Relaxed point defects in Bi2ZrO5 (Pnma)

Each is one defect in a periodic cell, named by the atoms that it adds and removes. Nearby atoms may have rearranged, and its site needn't be the most stable one. Unless it was free, the lattice is the bulk crystal's, which may come from another functional.

One interstitial B atom (BBi32O80Zr16, charge +3), loosely relaxed in r2SCAN:
129
Lattice="0 0 -12.5603 9.943 6.8454 -6.2801 9.943 -6.8454 -6.2801" pbc="T T T"
Bi 16.618 -0.014 -22.016
O 14.846 1.714 -21.424
O 19.009 -0.244 -20.936
O 14.023 -3.305 -19.847
O 14.086 -0.203 -19.788
O 16.98 1.714 -19.829
O 14.083 3.629 -19.784
O 16.753 -1.704 -19.648
Bi 11.695 -3.229 -19.216
Zr 14.905 1.713 -19.196
Bi 18.1 -0.015 -18.823
O 10.089 -5.136 -18.661
Bi 11.672 0.04 -18.684
Bi 11.672 3.388 -18.674
Zr 14.922 -1.716 -18.451
O 10.049 -1.763 -18.278
O 10.047 5.187 -18.275
O 12.855 -1.746 -17.875
O 13.067 1.708 -17.936
O 12.358 -5.135 -17.831
O 15.761 0.197 -17.843
B 10.911 -5.134 -17.435
O 7.894 -1.768 -16.752
O 7.893 5.188 -16.753
O 10.637 -3.899 -16.634
O 10.8 0.188 -16.649
O 8.143 1.706 -16.602
O 10.803 3.241 -16.642
O 7.976 -5.139 -16.389
O 14.986 -1.719 -16.236
Zr 9.957 -1.759 -16.08
Zr 9.957 5.188 -16.08
Bi 6.757 0.001 -15.863
Bi 6.757 3.408 -15.875
Bi 6.671 -3.425 -15.746
Bi 13.173 -3.437 -15.666
Bi 16.581 -0.025 -15.743
Bi 13.186 -0.001 -15.58
Bi 13.191 3.435 -15.57
O 4.952 1.709 -15.299
Zr 9.946 1.712 -15.331
O 14.845 1.714 -15.17
Zr 9.765 -5.134 -15.074
O 11.78 -1.795 -14.922
O 11.78 5.231 -14.918
O 9.117 -0.229 -14.767
O 9.112 3.656 -14.775
O 9.065 -3.175 -14.662
O 12.012 1.711 -14.67
O 11.984 -5.131 -14.611
O 19.255 -0.095 -14.609
O 7.034 1.708 -13.676
O 14.075 -3.222 -13.581
O 4.08 -0.117 -13.565
O 14.086 -0.205 -13.528
O 16.99 1.712 -13.545
O 14.082 3.622 -13.518
O 6.81 -1.696 -13.366
O 16.795 -1.668 -13.431
Zr 5.109 1.709 -13.073
O 9.865 1.718 -13.124
O 9.867 -5.128 -12.963
Bi 1.754 -0.191 -12.945
Zr 14.927 1.709 -12.901
Bi 8.301 -0.02 -12.69
Bi 8.303 3.475 -12.705
Bi 8.164 -3.374 -12.56
Bi 11.671 -3.438 -12.566
Bi 18.168 -0.022 -12.597
Bi 11.712 -0.003 -12.425
Bi 11.712 3.398 -12.416
Zr 4.978 -1.699 -12.168
Zr 14.949 -1.72 -12.207
O 9.985 -1.63 -12.052
O 9.987 5.036 -12.056
O 13.096 1.698 -11.659
O 5.815 -3.617 -11.566
O 2.91 -1.675 -11.589
O 12.871 -1.739 -11.551
O 5.74 0.247 -11.603
O 15.738 0.181 -11.551
O 5.738 3.177 -11.611
O 10.756 -3.602 -10.507
O 7.924 -1.782 -10.397
O 10.846 0.192 -10.358
O 0.694 0.477 -10.353
O 10.847 3.226 -10.354
O 7.924 5.2 -10.401
O 8.044 -5.141 -10.288
O 8.12 1.698 -10.278
O 14.945 -1.817 -9.953
O 5.04 -1.707 -9.954
Zr 9.979 -1.705 -9.815
Zr 9.979 5.123 -9.817
Bi 6.694 0.006 -9.558
Bi 6.691 3.381 -9.573
Bi 6.64 -3.437 -9.477
Bi 13.294 -3.414 -9.489
Bi 3.232 0.022 -9.392
Zr 9.943 -5.138 -9.314
Bi 13.216 0.028 -9.294
Bi 13.213 3.427 -9.284
O 4.942 1.714 -8.951
Zr 9.946 1.708 -9.029
O 11.844 -1.778 -8.589
O 11.841 5.206 -8.593
O 9.147 -0.225 -8.456
O 9.14 3.641 -8.466
O 11.895 -5.14 -8.415
O 12.024 1.712 -8.365
O 9.312 -3.335 -8.332
O 7.053 1.71 -7.363
O 4.137 -0.206 -7.307
O 6.854 -1.742 -7.143
O 9.871 1.714 -6.815
Zr 4.957 1.709 -6.729
Bi 8.232 0.005 -6.418
Bi 8.23 3.427 -6.433
Bi 8.224 -3.393 -6.326
Bi 1.723 -0.016 -6.298
Zr 5.006 -1.701 -5.924
O 3.101 1.698 -5.485
O 5.834 0.215 -5.368
O 5.841 3.211 -5.377
O 5.797 -3.604 -5.273
O 2.923 -1.686 -5.272
O 0.802 0.176 -4.238
O 4.997 -1.609 -3.673
Bi 3.348 0.024 -3.221

One interstitial B atom (BBi32O80Zr16, charge +1), loosely relaxed in r2SCAN:
129
Lattice="0 0 -12.5603 9.943 6.8454 -6.2801 9.943 -6.8454 -6.2801" pbc="T T T"
Bi 16.732 0.002 -22.003
O 14.841 1.77 -21.429
O 19.041 -0.227 -20.972
O 14.059 -0.238 -19.874
O 14.057 -3.241 -19.805
O 16.944 1.609 -19.849
O 16.727 -1.632 -19.712
O 13.794 3.497 -19.681
Zr 14.863 1.658 -19.218
Bi 11.66 -0.155 -18.888
Bi 18.184 0.027 -18.85
Bi 11.642 3.313 -18.691
Bi 11.683 -3.568 -18.645
Zr 14.94 -1.73 -18.49
O 10.02 -1.786 -18.335
O 10.017 5.164 -18.272
O 13.006 1.563 -17.949
O 12.881 -1.714 -17.804
O 15.633 0.155 -17.801
O 10.802 0.208 -16.802
O 7.93 -1.607 -16.684
O 7.899 5.128 -16.689
O 8.198 -5.318 -16.629
O 10.815 -3.608 -16.607
O 8.081 1.683 -16.611
O 10.832 3.263 -16.648
O 15.05 -1.886 -16.191
Zr 9.974 -1.672 -16.107
Zr 9.982 5.172 -16.069
Bi 6.631 -3.383 -15.843
Bi 6.618 0.002 -15.794
Bi 13.205 0.262 -15.835
Bi 6.642 3.403 -15.836
Bi 16.67 -0.15 -15.675
Bi 13.187 -3.227 -15.506
Zr 9.913 1.715 -15.523
Bi 13.177 3.639 -15.524
Zr 9.917 -5.138 -15.316
O 4.906 1.733 -15.192
O 14.806 1.765 -15.169
O 9.052 -3.219 -14.79
O 11.784 -1.588 -14.794
O 11.792 5.243 -14.828
O 19.037 -0.174 -14.708
O 9.404 -0.085 -14.674
O 11.939 1.683 -14.682
O 9.199 3.534 -14.706
O 11.981 -5.122 -14.639
O 6.3 -2.374 -13.756
O 4.101 -0.238 -13.565
O 7.063 1.679 -13.602
O 16.966 1.726 -13.619
O 14.067 -3.186 -13.484
O 16.722 -1.676 -13.461
O 14.034 -0.187 -13.545
O 14.037 3.682 -13.523
O 9.821 -5.101 -13.087
Zr 4.974 1.643 -12.989
Zr 14.874 1.743 -12.935
Bi 8.104 -3.396 -12.782
Bi 11.784 -0.176 -12.8
Bi 8.128 -0.275 -12.745
Bi 8.165 3.457 -12.725
Bi 1.731 -0.136 -12.551
Bi 18.167 0.199 -12.542
O 9.95 1.873 -12.487
Bi 11.587 -3.533 -12.387
Bi 11.673 3.353 -12.354
Zr 4.914 -1.8 -12.262
Zr 14.924 -1.665 -12.176
O 10.068 -1.757 -12.002
O 10.033 5.13 -11.968
O 5.861 0.061 -11.691
O 3.168 1.632 -11.677
O 13.089 1.688 -11.723
O 5.842 3.16 -11.66
O 12.855 -1.684 -11.563
O 15.753 0.234 -11.58
O 5.693 -3.725 -11.549
O 2.897 -1.717 -11.52
B 9.435 1.143 -11.352
O 10.443 0.441 -10.578
O 7.848 -1.75 -10.484
O 8.52 1.87 -10.467
O 0.892 0.219 -10.364
O 7.889 5.139 -10.412
O 8.068 -5.239 -10.272
O 10.784 -3.635 -10.345
O 10.967 3.329 -10.224
O 5.046 -1.738 -9.916
O 14.955 -1.733 -9.931
Zr 9.924 -1.681 -9.845
Zr 9.965 5.183 -9.783
Bi 6.646 -3.632 -9.574
Bi 6.615 3.313 -9.603
Bi 6.621 -0.257 -9.475
Bi 13.319 0.1 -9.448
Bi 3.202 0.214 -9.436
Bi 13.159 -3.315 -9.287
Bi 13.148 3.524 -9.253
Zr 9.905 -5.132 -9.025
O 4.88 1.811 -8.909
Zr 9.969 1.799 -8.853
O 11.765 -1.554 -8.717
O 9.091 -3.18 -8.514
O 9.097 -0.147 -8.453
O 11.799 5.256 -8.49
O 11.974 -5.129 -8.36
O 12.004 1.665 -8.411
O 9.161 3.682 -8.389
O 6.778 -1.558 -7.282
O 4.117 -0.146 -7.285
O 7.026 1.772 -7.316
O 9.819 -5.045 -6.782
Zr 4.931 1.739 -6.678
O 9.872 1.713 -6.722
Bi 8.217 -3.253 -6.481
Bi 8.188 0.151 -6.353
Bi 8.17 3.605 -6.397
Bi 1.76 -0.081 -6.261
Zr 4.976 -1.665 -5.941
O 5.818 -3.554 -5.446
O 3.12 1.669 -5.404
O 5.809 0.247 -5.314
O 5.824 3.255 -5.32
O 2.962 -1.615 -5.213
O 0.873 0.235 -4.086
O 5.116 -1.725 -3.715
Bi 3.17 0.108 -3.136

One interstitial Mg atom (Bi32MgO80Zr16, charge +2), loosely relaxed in r2SCAN:
129
Lattice="0 0 -12.5603 9.943 6.8454 -6.2801 9.943 -6.8454 -6.2801" pbc="T T T"
Bi 16.642 0.031 -22.02
O 14.886 1.663 -21.46
O 19.199 -0.255 -21.126
O 14.141 -3.239 -19.766
O 14.101 -0.257 -19.803
O 16.959 1.709 -19.802
O 14.063 3.596 -19.829
O 16.87 -1.703 -19.534
Zr 14.868 1.681 -19.249
Bi 11.705 -0.136 -18.768
Bi 11.706 3.28 -18.773
Bi 11.67 -3.523 -18.678
Zr 15.025 -1.742 -18.457
O 10.036 5.102 -18.418
O 10.031 -1.747 -18.308
Bi 17.894 0.285 -18.291
O 13.072 1.64 -18.01
O 12.909 -1.717 -17.769
O 15.747 0.215 -17.814
O 7.885 -1.709 -16.763
O 7.934 5.111 -16.751
O 10.811 0.198 -16.675
O 10.84 3.178 -16.725
O 8.104 -5.161 -16.575
O 10.818 -3.633 -16.626
O 8.102 1.725 -16.544
Zr 10.074 5.132 -16.294
O 15.013 -1.784 -16.152
Zr 9.96 -1.701 -16.107
Bi 6.692 -3.399 -15.853
Bi 6.687 0.016 -15.812
Bi 6.735 3.43 -15.805
Bi 13.144 0.08 -15.628
Bi 13.19 3.491 -15.581
Bi 13.135 -3.325 -15.546
Zr 9.928 -5.177 -15.312
Bi 16.537 -0.309 -15.334
Zr 9.917 1.733 -15.314
O 4.926 1.681 -15.16
O 14.854 1.785 -15.133
O 11.817 5.186 -14.915
O 9.079 -3.237 -14.774
O 11.791 -1.647 -14.84
O 9.109 -0.224 -14.758
O 9.241 3.661 -14.796
O 11.989 -5.161 -14.664
O 19.077 -0.155 -14.649
O 11.979 1.718 -14.65
Mg 8.861 5.153 -13.686
O 4.106 -0.247 -13.56
O 16.986 1.717 -13.555
O 14.065 -3.185 -13.484
O 6.792 -1.765 -13.485
O 16.738 -1.641 -13.468
O 14.148 -0.179 -13.547
O 7.03 1.639 -13.519
O 14.03 3.67 -13.505
O 9.883 -5.089 -13.066
O 9.844 1.663 -13.035
Zr 4.938 1.637 -12.947
Zr 14.887 1.752 -12.913
Bi 8.261 -3.435 -12.737
Bi 8.221 -0.203 -12.703
Bi 1.811 -0.09 -12.585
Bi 11.656 0.038 -12.452
Bi 18.271 0.224 -12.509
Bi 11.659 3.442 -12.451
Bi 11.684 -3.414 -12.407
Zr 4.976 -1.756 -12.186
Bi 8.121 2.953 -12.18
Zr 14.925 -1.669 -12.122
O 9.972 5.159 -12.066
O 10.031 -1.699 -12.042
O 3.142 1.639 -11.732
O 13.056 1.739 -11.71
O 5.773 -3.67 -11.599
O 5.785 0.121 -11.597
O 2.927 -1.728 -11.538
O 12.881 -1.665 -11.495
O 15.752 0.242 -11.533
O 5.858 3.126 -11.529
O 7.9 -1.711 -10.468
O 0.914 0.216 -10.503
O 10.81 -3.595 -10.366
O 10.792 0.22 -10.377
O 10.753 3.239 -10.408
O 8.113 -5.171 -10.295
O 8.093 1.719 -10.333
O 7.88 5.267 -10.344
O 5.06 -1.779 -9.924
O 14.996 -1.684 -9.891
Zr 9.965 -1.695 -9.799
Zr 9.946 5.161 -9.784
Bi 6.623 -3.607 -9.563
Bi 6.651 -0.217 -9.483
Bi 3.212 0.063 -9.369
Bi 6.546 3.233 -9.365
Bi 13.223 -3.365 -9.254
Bi 13.214 0.013 -9.339
Bi 13.195 3.479 -9.338
Zr 9.953 -5.114 -9
Zr 9.964 1.723 -9.018
O 4.907 1.792 -8.874
O 11.82 5.155 -8.616
O 9.114 -3.202 -8.479
O 11.81 -1.686 -8.542
O 9.091 -0.164 -8.454
O 9.118 3.645 -8.475
O 12.003 -5.125 -8.378
O 12.004 1.742 -8.393
O 4.136 -0.159 -7.266
O 7.017 1.763 -7.317
O 6.8 -1.603 -7.197
O 9.885 -5.053 -6.759
O 9.87 1.765 -6.811
Zr 4.926 1.738 -6.628
Bi 8.204 -3.241 -6.445
Bi 8.221 0.144 -6.378
Bi 8.275 3.565 -6.412
Bi 1.642 0.054 -6.198
Zr 4.952 -1.656 -5.926
O 3.107 1.704 -5.406
O 5.819 -3.564 -5.349
O 2.892 -1.68 -5.254
O 5.811 0.252 -5.305
O 5.818 3.266 -5.288
O 0.791 0.24 -4.114
O 5.028 -1.679 -3.681
Bi 3.262 0.043 -3.121

One interstitial Mg atom (Bi32MgO80Zr16), loosely relaxed in r2SCAN:
129
Lattice="0 0 -12.5603 9.943 6.8454 -6.2801 9.943 -6.8454 -6.2801" pbc="T T T"
Bi 16.635 -0.015 -22.119
O 14.834 1.753 -21.463
O 19.074 -0.213 -21.025
O 13.978 -3.182 -19.902
O 14.016 -0.19 -19.851
O 16.981 1.72 -19.927
O 14.051 3.648 -19.794
O 16.76 -1.715 -19.728
Zr 14.9 1.716 -19.272
Bi 18.158 0.024 -18.979
Bi 11.652 -3.445 -18.766
Bi 11.699 -0.025 -18.783
Bi 11.719 3.388 -18.736
Zr 14.914 -1.719 -18.501
O 10.019 -1.729 -18.276
O 10.011 5.049 -18.298
O 15.757 0.199 -17.992
O 13.071 1.678 -18.008
O 12.858 -1.713 -17.835
O 7.885 5.249 -16.787
O 10.804 -3.646 -16.69
O 7.887 -1.692 -16.682
O 10.745 0.2 -16.671
O 8.105 -5.161 -16.599
O 10.857 3.203 -16.625
O 8.057 1.418 -16.497
O 14.947 -1.585 -16.249
Zr 9.991 -1.743 -16.054
Zr 9.986 5.135 -16.09
Bi 6.723 -3.496 -15.854
Bi 16.581 -0.033 -15.873
Bi 6.655 3.394 -15.858
Bi 6.598 -0.096 -15.667
Bi 13.292 -3.39 -15.614
Bi 13.179 0.007 -15.642
Bi 13.195 3.445 -15.599
Zr 9.973 -5.15 -15.371
Zr 9.928 1.674 -15.27
O 4.951 1.778 -15.3
O 14.829 1.66 -15.172
O 11.834 -1.746 -14.874
O 11.836 5.165 -14.894
O 9.127 -3.25 -14.755
O 19.126 -0.176 -14.774
O 9.068 3.605 -14.781
O 12.039 -5.125 -14.713
O 9.199 -0.253 -14.61
O 11.966 1.701 -14.633
O 16.484 -1.237 -13.707
O 14.125 -3.214 -13.57
O 4.101 -0.209 -13.64
O 7.002 1.7 -13.605
O 16.99 1.742 -13.616
O 13.918 -0.174 -13.505
O 14.08 3.616 -13.533
O 6.837 -1.656 -13.354
Zr 4.848 1.731 -13.159
O 9.907 -5.145 -13.116
O 9.854 1.77 -13.059
Zr 14.892 1.709 -12.976
Bi 18.167 0.033 -12.753
Bi 8.239 -3.422 -12.682
Bi 8.179 3.455 -12.684
Bi 8.24 -0.003 -12.59
Bi 11.654 -3.462 -12.531
Bi 1.731 -0.001 -12.525
Bi 11.672 0.004 -12.532
Bi 11.655 3.37 -12.494
Zr 14.874 -1.658 -12.208
Zr 5.002 -1.648 -12.166
O 9.975 5.14 -12.095
O 9.976 -1.741 -12.042
O 3.075 1.69 -11.81
O 13.04 1.704 -11.747
O 5.643 3.202 -11.735
O 5.82 -3.627 -11.641
O 12.853 -1.722 -11.566
O 15.688 0.234 -11.588
O 5.651 0.311 -11.646
O 2.922 -1.688 -11.548
Mg 6.112 1.828 -10.517
O 10.84 3.201 -10.474
O 8.198 -5.047 -10.398
O 10.848 -3.62 -10.423
O 7.905 -1.777 -10.392
O 0.841 0.187 -10.44
O 10.777 0.201 -10.418
O 7.924 5.119 -10.328
O 8.036 1.671 -10.125
O 14.993 -1.747 -9.975
O 5.026 -1.744 -9.945
Zr 10.023 5.141 -9.912
Zr 9.998 -1.728 -9.843
Bi 6.701 -3.567 -9.618
Bi 13.162 -3.34 -9.394
Bi 3.347 -0.016 -9.382
Bi 13.178 0.078 -9.359
Bi 13.213 3.487 -9.318
Zr 9.949 -5.128 -9.091
Zr 9.908 1.682 -9.096
Bi 6.924 -0.352 -8.952
O 4.951 1.708 -8.929
O 11.809 -1.671 -8.624
O 9.354 3.644 -8.567
Bi 7.121 3.727 -8.618
O 11.83 5.202 -8.648
O 9.163 -3.226 -8.462
O 12.016 -5.142 -8.426
O 9.123 -0.259 -8.415
O 11.963 1.667 -8.368
O 4.193 -0.235 -7.297
O 7.009 1.46 -7.205
O 6.836 -1.694 -7.144
O 9.872 -5.119 -6.819
O 9.811 1.742 -6.76
Zr 4.963 1.671 -6.674
Bi 8.278 -3.395 -6.424
Bi 1.717 -0.019 -6.299
Bi 8.327 0.103 -6.006
Bi 8.355 3.42 -5.982
Zr 4.965 -1.736 -5.872
O 3.11 1.693 -5.525
O 5.832 -3.633 -5.35
O 5.832 3.269 -5.403
O 2.912 -1.69 -5.277
O 5.727 0.159 -5.213
O 0.908 0.232 -4.194
O 4.991 -1.832 -3.656
Bi 3.189 0.031 -3.176

One interstitial Mg atom (Bi32MgO80Zr16, charge +1, atomic moments summing to 0.8 μB), loosely relaxed in r2SCAN:
129
Lattice="0 0 -12.5603 9.943 6.8454 -6.2801 9.943 -6.8454 -6.2801" pbc="T T T"
Bi 16.622 0.03 -22.092
O 14.862 1.761 -21.485
O 19.045 -0.165 -20.977
O 14.014 -3.178 -19.883
O 16.96 1.716 -19.876
O 14.102 -0.154 -19.836
O 14.051 3.663 -19.819
O 16.81 -1.627 -19.667
Zr 14.885 1.759 -19.243
Bi 18.185 0.086 -18.914
Bi 11.643 0.114 -18.772
Bi 11.688 3.521 -18.783
Bi 11.724 -3.315 -18.688
Zr 14.958 -1.667 -18.501
O 9.999 -1.698 -18.335
O 10.074 5.268 -18.329
O 13.047 1.767 -17.998
O 12.843 -1.649 -17.853
O 15.71 0.243 -17.852
O 7.843 -1.678 -16.8
O 10.7 0.298 -16.754
O 10.722 3.283 -16.725
O 7.9 5.159 -16.736
O 10.804 -3.537 -16.581
O 8.096 1.809 -16.65
O 8.071 -5.147 -16.542
O 14.975 -1.982 -16.376
Zr 9.86 -1.606 -16.138
Zr 9.962 5.179 -16.064
Bi 6.649 -0.003 -15.853
Bi 6.653 -3.427 -15.814
Bi 16.613 0.151 -15.825
Bi 13.2 0.08 -15.678
Bi 6.678 3.471 -15.737
Bi 13.214 3.463 -15.614
Zr 9.864 -5.106 -15.291
O 4.902 1.76 -15.289
Zr 9.912 1.775 -15.337
O 14.835 1.701 -15.203
Bi 12.688 -3.233 -15.093
O 11.793 5.136 -14.855
O 9.035 -3.154 -14.776
O 11.597 -1.302 -14.819
O 19.02 -0.254 -14.763
O 8.979 -0.123 -14.827
O 12.006 1.741 -14.756
O 9.104 3.67 -14.735
O 11.927 -5.343 -14.585
O 7.048 1.664 -13.718
O 14.059 -0.258 -13.578
O 4.148 -0.18 -13.57
O 16.948 1.648 -13.626
O 14.08 3.595 -13.551
O 16.758 -1.817 -13.487
O 6.791 -1.628 -13.464
O 14.206 -3.297 -13.401
Zr 4.979 1.714 -13.171
O 9.826 -5.026 -13.079
O 9.885 1.709 -13.136
Zr 14.877 1.654 -12.958
Bi 8.166 -3.31 -12.696
Bi 18.181 -0.198 -12.702
Bi 8.214 0.095 -12.721
Bi 8.174 3.516 -12.591
Bi 11.68 -0.125 -12.508
Bi 11.641 3.295 -12.462
Bi 1.704 0.09 -12.414
Bi 11.57 -3.611 -12.281
Zr 4.996 -1.655 -12.197
Zr 14.938 -1.773 -12.14
O 10.075 -1.805 -12.027
O 9.99 5.076 -12.032
O 5.863 3.191 -11.881
O 13.082 1.677 -11.726
O 5.823 -3.574 -11.633
O 15.74 0.156 -11.606
O 5.824 0.297 -11.62
O 3.307 1.868 -11.645
O 2.923 -1.688 -11.547
O 12.877 -1.738 -11.543
O 7.907 -1.711 -10.479
Mg 4.66 2.729 -10.484
O 10.791 0.174 -10.38
O 0.823 0.278 -10.37
O 10.823 3.189 -10.382
O 7.919 5.135 -10.437
O 8.061 -5.155 -10.254
O 10.707 -3.655 -10.252
O 8.146 1.74 -10.249
O 5.069 -1.672 -9.979
O 14.965 -1.766 -9.932
Zr 9.952 -1.707 -9.787
Zr 10.002 5.134 -9.838
Bi 6.728 0.126 -9.575
Bi 6.701 -3.297 -9.508
Bi 13.159 -3.348 -9.33
Bi 3.241 -0.011 -9.329
Bi 13.167 0.052 -9.341
Bi 13.186 3.473 -9.339
Zr 9.922 1.698 -9.055
Bi 6.978 3.7 -9.072
Zr 9.903 -5.17 -8.976
O 4.93 1.635 -8.914
O 11.791 -1.691 -8.563
O 11.79 5.146 -8.562
O 9.106 -0.242 -8.468
O 9.127 3.64 -8.453
O 11.993 -5.157 -8.36
O 9.043 -3.26 -8.412
O 12.01 1.717 -8.385
O 4.095 -0.262 -7.264
O 7.058 1.734 -7.277
O 6.811 -1.815 -7.17
O 9.837 -5.233 -6.794
O 9.863 1.678 -6.817
Zr 4.979 1.642 -6.653
Bi 8.2 -3.606 -6.367
Bi 8.216 -0.221 -6.434
Bi 1.779 -0.122 -6.25
Bi 8.276 3.118 -6.06
Zr 4.99 -1.774 -5.921
O 5.847 0.143 -5.39
O 3.181 1.525 -5.395
O 5.815 -3.685 -5.332
O 2.912 -1.764 -5.261
O 5.927 3.191 -5.261
O 0.865 0.195 -4.102
O 5.046 -1.734 -3.71
Bi 3.168 0.048 -3.102

One interstitial Cu atom (Bi32CuO80Zr16, charge +1), loosely relaxed in r2SCAN:
129
Lattice="0 0 -12.5603 9.943 6.8454 -6.2801 9.943 -6.8454 -6.2801" pbc="T T T"
Bi 16.621 0.033 -22.068
O 14.837 1.671 -21.466
O 19.039 -0.212 -21.021
O 16.959 1.651 -19.875
O 14.067 -3.291 -19.791
O 14.048 -0.26 -19.835
O 14.043 3.558 -19.776
O 16.724 -1.69 -19.737
Zr 14.893 1.636 -19.25
Bi 18.17 -0.015 -18.935
Bi 11.633 -0.19 -18.848
Bi 11.669 -3.582 -18.673
Bi 11.653 3.289 -18.674
Zr 14.929 -1.753 -18.48
O 10.024 -1.765 -18.333
O 10.031 5.079 -18.296
O 13.078 1.597 -17.919
O 12.859 -1.733 -17.813
O 15.705 0.158 -17.848
O 7.86 5.148 -16.784
O 7.906 -1.716 -16.736
O 10.787 0.192 -16.727
O 8.106 -5.135 -16.579
O 10.789 -3.625 -16.63
O 8.07 1.709 -16.56
O 10.803 3.216 -16.612
O 15.004 -1.811 -16.247
Zr 9.962 -1.701 -16.095
Zr 9.95 5.152 -16.089
Bi 13.252 0.281 -15.92
Bi 6.708 -3.413 -15.845
Bi 16.682 -0.131 -15.756
Bi 6.644 0.033 -15.785
Bi 6.713 3.449 -15.822
Bi 13.209 3.651 -15.577
Bi 13.229 -3.228 -15.54
Zr 9.907 1.716 -15.374
Zr 9.926 -5.141 -15.327
O 4.896 1.633 -15.17
O 14.847 1.76 -15.212
O 11.783 -1.633 -14.805
O 8.984 3.665 -14.834
O 11.773 5.197 -14.825
O 11.986 -5.136 -14.652
O 9.087 -3.231 -14.737
O 9.162 -0.208 -14.727
O 19.036 -0.227 -14.732
O 12.008 1.63 -14.703
O 14.094 -0.207 -13.563
O 7.021 1.669 -13.608
O 16.985 1.717 -13.636
O 14.082 -3.185 -13.5
O 6.792 -1.778 -13.453
O 4.109 -0.277 -13.52
O 14.078 3.673 -13.521
O 16.77 -1.648 -13.435
O 9.848 1.936 -13.23
O 9.854 -5.148 -13.081
Zr 14.901 1.724 -12.958
Bi 11.905 -0.23 -12.908
Zr 4.963 1.635 -12.95
Bi 8.243 -3.477 -12.689
Bi 8.111 -0.135 -12.708
Bi 8.177 3.462 -12.745
Bi 18.155 0.102 -12.62
Bi 1.727 -0.134 -12.488
Bi 11.772 3.414 -12.472
Bi 11.659 -3.511 -12.405
Zr 4.969 -1.761 -12.164
Zr 14.97 -1.679 -12.171
O 10.026 -1.784 -12.017
O 10.039 5.105 -12.042
O 13.118 1.68 -11.78
O 3.139 1.606 -11.672
O 5.811 -3.684 -11.621
O 12.877 -1.711 -11.563
O 5.846 0.13 -11.607
O 15.8 0.25 -11.617
O 5.837 3.161 -11.634
O 2.915 -1.753 -11.498
Cu 10.114 1.249 -11.541
O 7.9 -1.692 -10.47
O 7.903 5.103 -10.466
O 10.825 -3.664 -10.355
O 0.838 0.213 -10.413
O 10.78 3.152 -10.383
O 8.098 -5.221 -10.295
O 10.764 0.183 -10.181
O 8.155 1.627 -10.243
O 14.966 -1.648 -9.97
O 5.038 -1.787 -9.94
Zr 9.966 -1.746 -9.817
Zr 9.977 5.098 -9.822
Bi 6.682 -3.563 -9.579
Bi 6.698 3.301 -9.584
Bi 6.754 -0.111 -9.445
Bi 13.155 -0.033 -9.4
Bi 3.264 0.189 -9.372
Bi 13.193 -3.461 -9.276
Bi 13.182 3.388 -9.271
Zr 9.927 -5.178 -9.03
O 4.884 1.78 -8.898
Zr 9.904 1.691 -8.835
O 11.804 -1.736 -8.559
O 11.785 5.096 -8.558
O 9.092 -3.236 -8.509
O 12.006 -5.156 -8.371
O 9.037 -0.219 -8.353
O 9.112 3.628 -8.436
O 11.995 1.731 -8.316
O 4.144 -0.171 -7.256
O 7.031 1.714 -7.313
O 6.817 -1.635 -7.138
O 9.877 -5.113 -6.816
Zr 4.953 1.735 -6.668
O 9.869 1.731 -6.706
Bi 8.223 -3.332 -6.444
Bi 8.19 3.542 -6.392
Bi 8.175 0.081 -6.279
Bi 1.741 -0.049 -6.214
Zr 5.01 -1.674 -5.898
O 5.845 -3.597 -5.357
O 3.144 1.683 -5.409
O 5.826 0.245 -5.301
O 5.839 3.255 -5.335
O 2.938 -1.69 -5.242
O 0.859 0.175 -4.098
O 5.062 -1.693 -3.683
Bi 3.223 -0.044 -3.06
